Relaxed structures: Pnma NdRhO3(011) on P42/mnm TiO2(100)

1 cell of NdRhO3(011) on 4 of TiO2(100), with [100] along [001]; the film is strained by +1.6% and −2.7% in the plane and +0.4% along its normal. The learned potential PET-MAD placed the film on the substrate, for up to three pairs of terminations. DFT then relaxed up to 6 Å on each side of the interface, with the rest of the substrate held and the rest of the film rigid, and the same atoms of each slab alone.

The interface (20 Nd, 124 O, 20 Rh and 32 Ti atoms), relaxed in r2SCAN+rVV10:
196
Lattice="5.9148 0 0 0 9.175 0 0 0 56" pbc="T T F"
O 2.956 1.715 6.805
O 5.913 1.715 6.805
O 2.956 6.302 6.805
O 5.913 6.302 6.805
Ti 1.475 2.211 7.78
Ti 4.433 2.211 7.78
Ti 1.475 6.798 7.78
Ti 4.433 6.798 7.78
O 0.003 3.413 8.561
O 2.96 3.413 8.561
O 0.003 8 8.561
O 2.96 8 8.561
O 1.48 1.005 9.148
O 4.437 1.005 9.148
O 1.48 5.592 9.148
O 4.437 5.592 9.148
Ti 2.948 4.555 10.021
Ti 5.905 4.555 10.021
Ti 2.948 9.142 10.021
Ti 5.905 9.142 10.021
O 1.478 3.74 10.916
O 4.436 3.74 10.916
O 1.478 8.327 10.916
O 4.436 8.327 10.916
O 0.001 1.45 11.43
O 2.958 1.45 11.43
O 0.001 6.037 11.43
O 2.958 6.037 11.43
Ti 1.479 2.294 12.335
Ti 4.436 2.294 12.335
Ti 1.479 6.881 12.335
Ti 4.436 6.881 12.335
O 0 3.192 13.233
O 2.957 3.192 13.233
O 0 7.779 13.233
O 2.957 7.779 13.233
O 1.479 0.898 13.731
O 4.436 0.898 13.731
O 1.479 5.485 13.731
O 4.436 5.485 13.731
Ti 0 0 14.629
Ti 2.957 0 14.629
Ti 0 4.588 14.629
Ti 2.957 4.588 14.629
O 1.479 3.689 15.527
O 4.436 3.689 15.527
O 1.479 8.277 15.527
O 4.436 8.277 15.527
O 0 1.396 16.024
O 2.957 1.396 16.024
O 0 5.983 16.024
O 2.957 5.983 16.024
Ti 1.479 2.294 16.922
Ti 4.436 2.294 16.922
Ti 1.479 6.881 16.922
Ti 4.436 6.881 16.922
O 0 3.192 17.82
O 2.957 3.192 17.82
O 0 7.779 17.82
O 2.957 7.779 17.82
O 1.479 0.898 18.318
O 4.436 0.898 18.318
O 1.479 5.485 18.318
O 4.436 5.485 18.318
Ti 0 0 19.216
Ti 2.957 0 19.216
Ti 0 4.588 19.216
Ti 2.957 4.588 19.216
O 1.472 3.73 20.119
O 4.436 3.725 20.119
O 1.485 8.29 20.123
O 4.423 8.304 20.13
O 0.008 1.401 20.624
O 2.952 1.412 20.634
O 2.952 6.011 20.638
O 5.897 6.02 20.617
Ti 1.432 2.257 21.483
Ti 1.468 6.819 21.507
Ti 4.426 6.815 21.535
Ti 4.301 2.405 21.566
O 5.881 3.216 22.415
O 2.95 3.257 22.39
O 0.004 7.863 22.403
O 2.937 7.84 22.505
O 1.506 0.998 22.933
O 1.365 5.628 22.925
O 4.433 5.636 22.942
O 4.468 1.051 23.063
Ti 0.013 9.143 23.644
Ti 5.879 4.42 23.798
Ti 3.02 9.121 23.786
Ti 2.871 4.878 24.045
O 1.403 3.854 24.711
O 4.598 8.48 24.826
O 4.43 4.034 24.902
O 1.549 8.942 24.984
O 2.712 6.071 25.31
Rh 3.025 7.897 26.16
O 3.707 0.365 27.041
Nd 0.223 0.762 27.041
Nd 3.442 4.46 27.237
O 1.365 7.789 27.35
O 1.828 2.748 27.363
O 4.238 6.842 27.406
O 4.856 2.638 27.774
Rh 0.098 6.509 28.314
Rh 3.187 1.692 28.448
O 1.906 5.447 28.857
O 1.349 0.833 29.022
Nd 2.83 7.937 29.254
Nd 0.571 3.393 29.358
O 4.833 5.129 29.374
O 4.342 0.487 29.677
O 2.856 2.974 29.966
O 0.54 7.491 29.976
Rh 3.111 4.883 30.512
Rh 0.209 0.197 30.572
O 5.911 2.11 31.221
O 3.395 6.773 31.173
O 1.984 0.062 31.626
O 1.348 4.676 31.589
Nd 3.611 1.756 31.779
Nd 5.625 6.351 31.833
O 4.293 4.217 32.179
O 4.953 8.808 32.18
Rh 0.189 3.407 32.77
Rh 3.145 7.994 32.77
O 2.006 2.6 33.359
O 1.328 7.188 33.361
Nd 0.635 0.463 33.752
Nd 2.697 5.051 33.752
O 4.934 2.21 33.968
O 4.316 6.796 33.967
O 2.897 0.056 34.352
O 0.432 4.646 34.351
Rh 3.145 1.932 34.977
Rh 0.189 6.522 34.978
O 3.387 3.813 35.605
O 5.862 8.402 35.606
O 1.358 1.664 35.994
O 1.974 6.249 35.996
Nd 5.652 3.409 36.201
Nd 3.596 7.996 36.2
O 4.293 1.271 36.598
O 4.953 5.862 36.598
Rh 0.189 0.462 37.188
Rh 3.145 5.049 37.189
O 1.328 4.242 37.78
O 2.006 8.829 37.778
Nd 2.697 2.105 38.17
Nd 0.635 6.692 38.171
O 4.316 3.85 38.385
O 4.934 8.439 38.387
O 0.432 1.7 38.769
O 2.897 6.285 38.77
Rh 0.189 3.576 39.397
Rh 3.145 8.162 39.396
O 3.387 0.868 40.024
O 5.862 5.456 40.024
O 1.974 3.304 40.414
O 1.358 7.894 40.412
Nd 5.652 0.463 40.62
Nd 3.596 5.05 40.618
O 4.953 2.917 41.017
O 4.293 7.501 41.016
Rh 3.145 2.103 41.607
Rh 0.189 6.691 41.607
O 1.328 1.296 42.198
O 2.006 5.883 42.197
Nd 0.635 3.747 42.59
Nd 2.697 8.334 42.589
O 4.306 0.883 42.849
O 4.965 5.486 42.848
O 2.953 3.383 43.175
O 0.404 7.924 43.207
Rh 0.179 0.651 43.895
Rh 3.163 5.291 43.85
O 5.84 2.555 44.485
O 3.425 7.173 44.464
O 1.475 5.031 44.982
O 1.869 0.36 45.115
Nd 3.48 2.145 45.107
Nd 5.767 6.723 45.135
O 4.949 0.045 45.534
O 4.234 4.702 45.479
Rh 0.122 3.805 46.071
Rh 3.174 8.234 46.151
O 1.789 2.908 46.796
O 1.643 7.212 46.901
O 4.772 2.661 47.111
Nd 0.451 0.985 47.221
Nd 2.707 5.028 47.284
O 4.224 7.056 47.381
O 0.326 5.153 47.579
Rh 0.074 7.174 48.087
O 0.362 8.705 49.035

The strained slab of Pnma NdRhO3(011) alone (20 Nd, 60 O and 20 Rh atoms), relaxed in r2SCAN+rVV10:
100
Lattice="5.9148 0 0 0 9.175 0 0 0 38.4" pbc="T T F"
O 3.509 5.94 7.585
Rh 2.93 7.429 8.451
O 3.217 0.292 8.889
O 1.143 7.656 9.077
Nd 5.518 0.363 9.306
O 1.85 2.901 9.373
Nd 3.475 4.482 9.387
O 4.776 2.555 9.738
O 4.459 7.4 9.795
Rh 0.178 6.425 10.325
Rh 3.053 1.665 10.411
O 1.978 5.464 10.913
O 1.228 0.803 10.965
Nd 0.563 3.33 11.312
Nd 2.698 7.958 11.345
O 4.856 5.065 11.402
O 4.344 0.425 11.547
O 2.851 2.933 11.976
O 0.413 7.461 12.004
Rh 3.112 4.841 12.548
Rh 0.165 0.19 12.577
O 5.871 2.101 13.217
O 3.37 6.746 13.19
O 1.966 0.038 13.59
O 1.335 4.648 13.602
Nd 3.586 1.745 13.798
Nd 5.598 6.308 13.854
O 4.267 4.194 14.193
O 4.927 8.785 14.193
Rh 0.163 3.384 14.783
Rh 3.119 7.971 14.784
O 1.98 2.577 15.373
O 1.303 7.165 15.375
Nd 0.609 0.44 15.766
Nd 2.672 5.027 15.765
O 4.908 2.187 15.982
O 4.29 6.773 15.98
O 2.872 0.033 16.365
O 0.407 4.622 16.364
Rh 3.119 1.909 16.991
Rh 0.163 6.499 16.992
O 3.361 3.79 17.619
O 5.836 8.379 17.619
O 1.332 1.641 18.007
O 1.948 6.226 18.009
Nd 5.627 3.386 18.215
Nd 3.57 7.973 18.213
O 4.267 1.248 18.611
O 4.927 5.839 18.612
Rh 0.163 0.439 19.202
Rh 3.119 5.026 19.202
O 1.303 4.219 19.794
O 1.98 8.806 19.792
Nd 2.672 2.082 20.184
Nd 0.609 6.669 20.185
O 4.29 3.827 20.399
O 4.908 8.416 20.4
O 0.407 1.677 20.783
O 2.872 6.262 20.784
Rh 0.163 3.553 21.411
Rh 3.119 8.139 21.409
O 3.361 0.845 22.037
O 5.836 5.433 22.038
O 1.948 3.281 22.428
O 1.332 7.87 22.426
Nd 5.627 0.44 22.633
Nd 3.57 5.027 22.632
O 4.927 2.894 23.03
O 4.267 7.478 23.03
Rh 3.119 2.08 23.621
Rh 0.163 6.668 23.62
O 1.303 1.274 24.212
O 1.98 5.861 24.21
Nd 0.609 3.724 24.603
Nd 2.672 8.311 24.603
O 4.28 0.86 24.862
O 4.94 5.463 24.862
O 2.927 3.36 25.188
O 0.378 7.901 25.22
Rh 0.154 0.628 25.908
Rh 3.138 5.268 25.864
O 5.814 2.533 26.499
O 3.399 7.15 26.478
O 1.449 5.008 26.996
O 1.843 0.337 27.129
Nd 3.454 2.122 27.121
Nd 5.741 6.7 27.149
O 4.923 0.022 27.547
O 4.208 4.679 27.493
Rh 0.097 3.782 28.085
Rh 3.149 8.211 28.164
O 1.763 2.885 28.809
O 1.617 7.189 28.915
O 4.746 2.638 29.125
Nd 0.425 0.962 29.234
Nd 2.682 5.005 29.298
O 4.198 7.033 29.395
O 0.3 5.13 29.593
Rh 0.049 7.151 30.101
O 0.337 8.682 31.049

The interface (20 Nd, 124 O, 20 Rh and 32 Ti atoms), relaxed in r2SCAN+rVV10:
196
Lattice="5.9148 0 0 0 9.175 0 0 0 53.76" pbc="T T F"
O 2.956 1.715 6.588
O 5.913 1.715 6.588
O 2.956 6.302 6.588
O 5.913 6.302 6.588
Ti 1.475 2.211 7.563
Ti 4.433 2.211 7.563
Ti 1.475 6.798 7.563
Ti 4.433 6.798 7.563
O 0.003 3.413 8.345
O 2.96 3.413 8.345
O 0.003 8 8.345
O 2.96 8 8.345
O 1.48 1.005 8.931
O 4.437 1.005 8.931
O 1.48 5.592 8.931
O 4.437 5.592 8.931
Ti 2.948 4.555 9.805
Ti 5.905 4.555 9.805
Ti 2.948 9.142 9.805
Ti 5.905 9.142 9.805
O 1.478 3.74 10.699
O 4.436 3.74 10.699
O 1.478 8.327 10.699
O 4.436 8.327 10.699
O 0.001 1.45 11.213
O 2.958 1.45 11.213
O 0.001 6.037 11.213
O 2.958 6.037 11.213
Ti 1.479 2.294 12.118
Ti 4.436 2.294 12.118
Ti 1.479 6.881 12.118
Ti 4.436 6.881 12.118
O 0 3.192 13.016
O 2.957 3.192 13.016
O 0 7.779 13.016
O 2.957 7.779 13.016
O 1.479 0.898 13.514
O 4.436 0.898 13.514
O 1.479 5.485 13.514
O 4.436 5.485 13.514
Ti 0 0 14.412
Ti 2.957 0 14.412
Ti 0 4.588 14.412
Ti 2.957 4.588 14.412
O 1.479 3.689 15.31
O 4.436 3.689 15.31
O 1.479 8.277 15.31
O 4.436 8.277 15.31
O 0 1.396 15.807
O 2.957 1.396 15.807
O 0 5.983 15.807
O 2.957 5.983 15.807
Ti 1.479 2.294 16.705
Ti 4.436 2.294 16.705
Ti 1.479 6.881 16.705
Ti 4.436 6.881 16.705
O 0 3.192 17.603
O 2.957 3.192 17.603
O 0 7.779 17.603
O 2.957 7.779 17.603
O 1.479 0.898 18.101
O 4.436 0.898 18.101
O 1.479 5.485 18.101
O 4.436 5.485 18.101
Ti 0 0 18.999
Ti 2.957 0 18.999
Ti 0 4.588 18.999
Ti 2.957 4.588 18.999
O 4.431 3.691 19.837
O 1.482 3.684 19.851
O 1.474 8.249 19.876
O 4.437 8.255 19.872
O 0.012 1.358 20.401
O 2.94 1.354 20.467
O 2.935 5.947 20.458
O 0.003 5.911 20.597
Ti 4.502 2.204 21.239
Ti 1.571 6.83 21.261
Ti 1.621 2.416 21.37
Ti 4.578 7.045 21.41
O 0.004 3.354 21.959
O 2.965 7.921 22.061
O 2.948 3.303 22.182
O 5.859 7.931 22.261
O 4.504 1.126 22.726
O 1.555 5.77 22.909
O 1.406 1.243 22.959
O 4.352 5.778 22.964
Ti 5.899 4.707 23.112
Ti 2.882 0.054 23.295
Ti 5.902 0.214 24.014
Ti 2.991 4.699 24.024
O 4.646 3.777 24.313
O 1.198 3.951 24.433
O 1.545 8.439 24.375
O 4.107 8.973 24.646
Rh 5.851 2.786 25.533
O 3.016 5.147 25.765
O 0.283 0.794 25.858
Nd 2.663 0.549 26.476
O 4.2 2.394 26.512
Nd 0.691 5.672 26.542
O 4.981 7.226 26.559
O 1.446 2.765 26.924
O 1.853 7.605 27.063
Rh 3.111 3.81 27.404
Rh 0.146 8.519 27.589
O 4.982 4.678 28.026
O 4.205 0.104 28.147
Nd 3.602 6.806 28.435
Nd 5.62 2.226 28.547
O 1.923 5.122 28.563
O 1.343 0.597 28.783
O 3.325 2.732 29.086
O 5.867 7.304 29.128
Rh 3.123 0.811 29.726
Rh 0.18 5.373 29.679
O 2.927 8.066 30.338
O 0.412 3.491 30.352
O 4.924 0.992 30.749
O 4.317 5.564 30.731
Nd 2.672 3.878 30.962
Nd 0.666 8.48 30.962
O 1.99 1.422 31.335
O 1.33 6.013 31.334
Rh 0.182 2.236 31.925
Rh 3.14 6.823 31.925
O 4.28 3.042 32.516
O 4.957 7.63 32.514
Nd 3.587 0.592 32.908
Nd 5.649 5.179 32.907
O 1.353 3.434 33.122
O 1.971 8.02 33.123
O 5.849 0.999 33.507
O 3.384 5.584 33.506
Rh 3.141 3.708 34.133
Rh 0.182 8.298 34.132
O 2.899 1.828 34.761
O 0.424 6.417 34.76
O 4.31 8.566 35.149
O 4.926 3.981 35.151
Nd 0.633 2.234 35.355
Nd 2.689 6.821 35.356
O 1.99 4.368 35.753
O 1.33 8.959 35.753
Rh 3.14 0.593 36.343
Rh 0.182 5.181 36.344
O 4.957 1.401 36.933
O 4.28 5.988 36.935
Nd 3.587 3.538 37.326
Nd 5.649 8.125 37.325
O 1.971 1.791 37.542
O 1.353 6.38 37.54
O 5.849 3.945 37.925
O 3.384 8.53 37.924
Rh 0.182 2.068 38.551
Rh 3.141 6.654 38.552
O 0.424 0.187 39.179
O 2.899 4.774 39.179
O 4.31 2.336 39.568
O 4.926 6.926 39.569
Nd 2.689 0.592 39.775
Nd 0.633 5.18 39.773
O 1.33 2.729 40.171
O 1.99 7.313 40.172
Rh 3.14 3.539 40.762
Rh 0.182 8.127 40.763
O 4.957 4.346 41.352
O 4.28 8.933 41.354
Nd 5.649 1.896 41.744
Nd 3.587 6.483 41.745
O 1.338 0.164 41.967
O 1.981 4.749 41.979
O 3.328 2.213 42.266
O 5.886 6.907 42.373
Rh 3.103 0.343 43.02
Rh 0.182 4.97 42.995
O 0.359 3.106 43.681
O 2.878 7.627 43.671
O 4.84 0.668 44.071
Nd 2.736 3.425 44.112
O 4.405 5.122 44.111
Nd 0.547 8.099 44.457
O 1.282 5.493 44.643
O 1.995 1.029 44.682
Rh 3.117 6.372 45.241
Rh 0.079 1.883 45.343
O 4.301 2.83 45.942
O 4.755 7.197 45.946
Nd 5.644 5.002 46.296
O 1.995 7.552 46.317
Nd 3.561 0.114 46.361
O 5.796 0.391 46.54
O 0.979 2.824 46.855
O 3.326 5.183 46.892
Rh 2.705 3.401 47.023

The strained slab of Pnma NdRhO3(011) alone (20 Nd, 60 O and 20 Rh atoms), relaxed in r2SCAN+rVV10:
100
Lattice="5.9148 0 0 0 9.175 0 0 0 34.56" pbc="T T F"
Rh 5.63 2.425 6.733
O 0.241 0.647 6.822
O 3.889 3.002 6.822
O 2.88 5.456 7.146
O 4.966 7.445 7.365
Nd 0.654 5.781 7.492
Nd 2.572 0.918 7.565
O 1.29 3.025 7.813
O 1.819 7.858 7.785
Rh 3.028 3.954 8.341
Rh 0.132 8.669 8.438
O 4.225 0.334 9.015
O 4.931 4.775 8.99
Nd 3.544 6.917 9.167
O 1.369 0.74 9.629
Nd 5.61 2.396 9.628
O 1.894 5.223 9.589
O 3.306 2.732 10.015
O 5.814 7.377 9.976
Rh 0.135 5.478 10.643
Rh 3.12 0.845 10.675
O 2.895 8.072 11.233
O 0.406 3.619 11.375
O 4.923 1.02 11.679
O 4.304 5.618 11.713
Nd 2.676 3.943 11.888
Nd 0.644 8.477 11.874
O 1.972 1.464 12.277
O 1.312 6.055 12.276
Rh 0.164 2.277 12.868
Rh 3.123 6.865 12.867
O 4.262 3.084 13.459
O 4.939 7.672 13.457
Nd 3.569 0.634 13.85
Nd 5.631 5.221 13.849
O 1.335 3.476 14.064
O 1.953 8.062 14.065
O 5.831 1.041 14.449
O 3.366 5.626 14.448
Rh 3.123 3.75 15.076
Rh 0.164 8.339 15.075
O 2.881 1.87 15.703
O 0.406 6.459 15.702
O 4.908 4.023 16.093
O 4.292 8.608 16.091
Nd 0.615 2.276 16.297
Nd 2.671 6.863 16.298
O 1.972 4.41 16.696
O 1.312 9.001 16.695
Rh 3.123 0.635 17.286
Rh 0.164 5.223 17.286
O 4.939 1.443 17.875
O 4.262 6.03 17.877
Nd 3.569 3.58 18.268
Nd 5.631 8.167 18.268
O 1.953 1.833 18.484
O 1.335 6.422 18.483
O 5.831 3.987 18.868
O 3.366 8.572 18.867
Rh 0.164 2.11 19.493
Rh 3.123 6.696 19.494
O 0.406 0.229 20.121
O 2.881 4.816 20.122
O 4.292 2.378 20.51
O 4.908 6.968 20.512
Nd 2.671 0.634 20.717
Nd 0.615 5.221 20.715
O 1.312 2.771 21.113
O 1.972 7.355 21.114
Rh 3.123 3.581 21.704
Rh 0.164 8.169 21.705
O 4.939 4.388 22.294
O 4.262 8.975 22.296
Nd 5.631 1.938 22.686
Nd 3.569 6.525 22.687
O 1.32 0.206 22.909
O 1.963 4.791 22.921
O 3.31 2.255 23.208
O 5.868 6.949 23.315
Rh 0.164 5.012 23.937
Rh 3.085 0.385 23.963
O 0.341 3.148 24.624
O 2.86 7.669 24.613
O 4.822 0.71 25.013
Nd 2.718 3.467 25.054
O 4.388 5.163 25.053
Nd 0.529 8.141 25.399
O 1.977 1.071 25.624
O 1.264 5.535 25.586
Rh 3.099 6.414 26.183
Rh 0.061 1.925 26.285
O 4.283 2.872 26.884
O 4.737 7.239 26.888
Nd 5.626 5.044 27.238
Nd 3.543 0.156 27.304
O 1.977 7.594 27.259
O 5.778 0.432 27.482
O 0.961 2.866 27.797
O 3.309 5.225 27.834
Rh 2.687 3.443 27.965

The interface (20 Nd, 124 O, 20 Rh and 32 Ti atoms), relaxed in r2SCAN+rVV10:
196
Lattice="5.9148 0 0 0 9.175 0 0 0 56" pbc="T T F"
O 2.956 1.715 7.513
O 5.913 1.715 7.513
O 2.956 6.302 7.513
O 5.913 6.302 7.513
Ti 1.475 2.211 8.488
Ti 4.433 2.211 8.488
Ti 1.475 6.798 8.488
Ti 4.433 6.798 8.488
O 0.003 3.413 9.27
O 2.96 3.413 9.27
O 0.003 8 9.27
O 2.96 8 9.27
O 1.48 1.005 9.857
O 4.437 1.005 9.857
O 1.48 5.592 9.857
O 4.437 5.592 9.857
Ti 2.948 4.555 10.73
Ti 5.905 4.555 10.73
Ti 2.948 9.142 10.73
Ti 5.905 9.142 10.73
O 1.478 3.74 11.625
O 4.436 3.74 11.625
O 1.478 8.327 11.625
O 4.436 8.327 11.625
O 0.001 1.45 12.139
O 2.958 1.45 12.139
O 0.001 6.037 12.139
O 2.958 6.037 12.139
Ti 1.479 2.294 13.043
Ti 4.436 2.294 13.043
Ti 1.479 6.881 13.043
Ti 4.436 6.881 13.043
O 0 3.192 13.941
O 2.957 3.192 13.941
O 0 7.779 13.941
O 2.957 7.779 13.941
O 1.479 0.898 14.439
O 4.436 0.898 14.439
O 1.479 5.485 14.439
O 4.436 5.485 14.439
Ti 0 0 15.337
Ti 2.957 0 15.337
Ti 0 4.588 15.337
Ti 2.957 4.588 15.337
O 1.479 3.689 16.235
O 4.436 3.689 16.235
O 1.479 8.277 16.235
O 4.436 8.277 16.235
O 0 1.396 16.733
O 2.957 1.396 16.733
O 0 5.983 16.733
O 2.957 5.983 16.733
Ti 1.479 2.294 17.631
Ti 4.436 2.294 17.631
Ti 1.479 6.881 17.631
Ti 4.436 6.881 17.631
O 0 3.192 18.529
O 2.957 3.192 18.529
O 0 7.779 18.529
O 2.957 7.779 18.529
O 1.479 0.898 19.027
O 4.436 0.898 19.027
O 1.479 5.485 19.027
O 4.436 5.485 19.027
Ti 0 0 19.925
Ti 2.957 0 19.925
Ti 0 4.588 19.925
Ti 2.957 4.588 19.925
O 1.481 3.719 20.838
O 4.438 3.716 20.83
O 1.484 8.289 20.822
O 4.434 8.288 20.809
O 0.013 1.389 21.377
O 2.954 1.41 21.362
O 0.013 5.996 21.363
O 2.949 6.009 21.35
Ti 4.443 2.275 22.241
Ti 1.485 6.9 22.201
Ti 4.439 6.88 22.188
Ti 1.483 2.278 22.269
O 2.974 3.315 23.133
O 5.898 3.254 23.12
O 2.99 7.881 23.093
O 5.913 7.914 23.051
O 4.431 1.079 23.719
O 1.434 5.697 23.732
O 4.387 5.679 23.687
O 1.562 1.099 23.751
Ti 5.864 4.66 24.371
Ti 0.05 9.163 24.4
Ti 2.895 4.545 24.501
Ti 3.038 9.02 24.53
O 1.502 8.35 25.299
O 1.424 3.823 25.433
O 4.572 8.501 25.446
O 4.25 4.074 25.658
Rh 0.048 4.935 26.714
O 1.057 1.134 27.143
O 1.802 5.82 27.09
Nd 2.603 2.909 27.484
Nd 0.614 7.978 27.521
O 4.25 1.415 27.828
O 4.877 6.114 27.807
O 2.807 8.108 28.098
O 0.376 3.561 28.188
Rh 5.913 1.763 28.705
Rh 3.01 6.254 28.671
O 3.259 4.296 29.272
O 5.832 9.056 29.448
O 1.89 1.897 29.733
O 1.262 6.461 29.77
Nd 3.482 0.152 29.858
Nd 5.485 4.8 30.005
O 4.184 6.871 30.342
O 4.815 2.334 30.397
Rh 3.03 3.127 30.92
Rh 0.07 7.725 30.952
O 1.214 3.985 31.517
O 1.876 8.571 31.523
Nd 0.524 1.501 31.877
Nd 2.565 6.09 31.895
O 4.181 4.388 32.138
O 4.824 8.954 32.149
O 2.772 1.887 32.507
O 0.307 6.472 32.506
Rh 3.02 0.01 33.133
Rh 0.064 4.596 33.134
O 5.737 2.716 33.761
O 3.262 7.304 33.761
O 1.233 0.279 34.149
O 1.849 4.868 34.151
Nd 3.471 3.122 34.355
Nd 5.527 7.709 34.357
O 4.168 0.671 34.753
O 4.828 5.255 34.754
Rh 0.064 1.481 35.344
Rh 3.02 6.069 35.344
O 1.881 2.288 35.934
O 1.204 6.875 35.936
Nd 0.51 4.425 36.327
Nd 2.572 9.013 36.326
O 4.809 2.678 36.542
O 4.191 7.268 36.541
O 0.307 0.243 36.925
O 2.772 4.832 36.926
Rh 3.02 2.956 37.551
Rh 0.064 7.541 37.553
O 3.262 1.075 38.179
O 5.737 5.661 38.18
O 1.233 3.224 38.568
O 1.849 7.814 38.57
Nd 5.527 1.48 38.775
Nd 3.471 6.067 38.774
O 4.168 3.617 39.172
O 4.828 8.201 39.172
Rh 0.064 4.427 39.763
Rh 3.02 9.014 39.763
O 1.204 0.646 40.354
O 1.881 5.234 40.352
Nd 2.572 2.783 40.745
Nd 0.51 7.371 40.745
O 4.191 1.038 40.959
O 4.809 5.624 40.961
O 0.307 3.188 41.343
O 2.772 7.778 41.344
Rh 0.064 1.312 41.971
Rh 3.02 5.901 41.97
O 3.262 4.021 42.598
O 5.737 8.607 42.599
O 1.849 1.585 42.988
O 1.233 6.17 42.987
Nd 3.449 9.024 43.233
Nd 5.571 4.393 43.256
O 4.835 1.943 43.614
O 4.198 6.54 43.578
Rh 3.019 2.803 44.223
Rh 0.076 7.41 44.221
O 1.853 8.25 44.81
O 1.24 3.672 44.993
Nd 2.572 5.759 45.113
Nd 0.49 1.272 45.432
O 4.21 4.048 45.355
O 4.894 8.608 45.445
O 2.904 1.556 45.83
O 0.293 6.216 45.881
Rh 3.04 8.77 46.453
Rh 5.802 4.3 46.65
O 3.455 6.926 47.02
O 5.656 2.451 47.306
O 1.369 9.152 47.425
Nd 5.705 7.557 47.711
Nd 3.521 2.316 47.88
O 4.172 0.158 48.019
O 1.17 4.707 48.086
Rh 2.787 5.477 48.096
O 4.563 4.804 48.167

The strained slab of Pnma NdRhO3(011) alone (20 Nd, 60 O and 20 Rh atoms), relaxed in r2SCAN+rVV10:
100
Lattice="5.9148 0 0 0 9.175 0 0 0 34.56" pbc="T T F"
O 1.174 1.316 6.821
Rh 5.764 5.159 6.829
O 1.58 5.911 6.772
O 4.132 5.882 6.861
Nd 0.679 8.334 7.109
Nd 2.701 2.978 7.296
O 4.304 1.467 7.543
O 2.763 8.19 7.727
O 0.462 3.713 7.942
Rh 2.871 6.3 8.294
Rh 0.077 1.845 8.462
O 3.303 4.382 9.017
O 5.866 9.048 9.084
O 1.965 1.952 9.431
O 1.269 6.489 9.55
Nd 3.539 0.177 9.565
Nd 5.519 4.823 9.838
O 4.204 6.887 9.942
O 4.865 2.348 10.132
Rh 3.067 3.168 10.658
Rh 0.095 7.763 10.653
O 1.906 8.616 11.228
O 1.269 4.011 11.262
Nd 0.564 1.53 11.639
Nd 2.607 6.152 11.628
O 4.837 9.005 11.842
O 4.2 4.431 11.89
O 2.807 1.93 12.239
O 0.342 6.515 12.238
Rh 3.054 0.053 12.865
Rh 0.099 4.639 12.866
O 5.771 2.759 13.493
O 3.296 7.347 13.493
O 1.267 0.321 13.881
O 1.884 4.911 13.883
Nd 3.505 3.165 14.087
Nd 5.562 7.752 14.089
O 4.202 0.714 14.485
O 4.862 5.298 14.486
Rh 0.098 1.524 15.076
Rh 3.055 6.112 15.076
O 1.915 2.331 15.666
O 1.238 6.918 15.668
Nd 0.544 4.468 16.059
Nd 2.607 9.056 16.058
O 4.843 2.721 16.274
O 4.225 7.31 16.273
O 0.342 0.286 16.657
O 2.807 4.875 16.658
Rh 3.054 2.999 17.284
Rh 0.099 7.584 17.285
O 3.296 1.118 17.911
O 5.771 5.704 17.912
O 1.267 3.267 18.3
O 1.884 7.857 18.302
Nd 5.562 1.522 18.507
Nd 3.505 6.11 18.506
O 4.202 3.66 18.904
O 4.862 8.244 18.905
Rh 0.098 4.47 19.495
Rh 3.055 9.057 19.495
O 1.238 0.689 20.086
O 1.915 5.277 20.084
Nd 2.607 2.826 20.477
Nd 0.544 7.414 20.477
O 4.225 1.081 20.692
O 4.843 5.667 20.693
O 0.342 3.231 21.076
O 2.807 7.821 21.077
Rh 0.099 1.355 21.703
Rh 3.054 5.944 21.702
O 3.296 4.064 22.33
O 5.771 8.65 22.331
O 1.884 1.627 22.72
O 1.267 6.213 22.719
Nd 5.606 4.436 22.988
Nd 3.484 9.067 22.966
O 4.87 1.986 23.347
O 4.233 6.582 23.311
Rh 3.054 2.845 23.955
Rh 0.11 7.453 23.953
O 1.887 8.293 24.543
O 1.275 3.715 24.725
Nd 2.606 5.802 24.845
O 4.244 4.091 25.087
Nd 0.525 1.315 25.165
O 4.928 8.65 25.177
O 2.938 1.599 25.562
O 0.327 6.259 25.613
Rh 3.075 8.813 26.185
Rh 5.837 4.343 26.382
O 3.489 6.969 26.752
O 5.69 2.494 27.038
O 1.403 0.02 27.157
Nd 5.74 7.6 27.443
Nd 3.555 2.359 27.612
O 4.206 0.201 27.751
O 1.204 4.75 27.818
Rh 2.821 5.52 27.828
O 4.598 4.847 27.899
